Relaxed surfaces of KNaCu6S4 (P-3m1)

Miller indices refer to the conventional cell with roughly a = 5.1 Å, c = 11.4 Å. A slab's termination, or an adsorbate's site, needn't be the most stable one. Unless it was free, the lattice is the bulk crystal's, which may come from another functional.

A (0001) slab (12 Cu, 2 K, 2 Na and 8 S atoms), relaxed in r2SCAN+rVV10:
24
Lattice="5.0803 0 0 0 8.7993 0 0 0 26.9466" pbc="T T F"
Na 0 0.057 8.549
S 2.54 7.432 8.839
S 0 2.84 8.925
Cu 0 4.382 10.437
Cu 1.28 6.604 10.41
Cu 3.801 6.604 10.41
Cu 2.54 0.004 10.532
Cu 1.272 2.192 10.552
Cu 3.808 2.192 10.552
S 0 5.883 11.995
S 2.54 1.448 12.148
K 2.54 4.42 13.438
K 0 8.779 13.508
S 0 2.952 14.798
S 2.54 7.316 14.952
Cu 1.268 2.208 16.394
Cu 3.812 2.208 16.394
Cu 0 4.395 16.415
Cu 2.54 0.017 16.509
Cu 1.26 6.595 16.537
Cu 3.82 6.595 16.537
S 2.54 1.559 18.021
S 0 5.767 18.108
Na 2.54 4.342 18.398

A (0001) slab (6 Cu, 1 K, 1 Na and 4 S atoms), relaxed in r2SCAN+rVV10 with the first 3 atoms held:
12
Lattice="5.0803 0 0 -2.5401 4.3997 0 0 0 25.8287" pbc="T T F"
S 2.54 1.467 12.087
K 0 0 13.473
S 0 2.933 14.86
Na 0 0 8.735
S 0 2.933 8.859
Cu -1.262 2.204 10.51
Cu 1.262 2.204 10.51
Cu 0 4.391 10.51
Cu -1.269 2.2 16.466
Cu 1.269 2.2 16.466
Cu 0 4.399 16.466
S 2.54 1.467 18.022
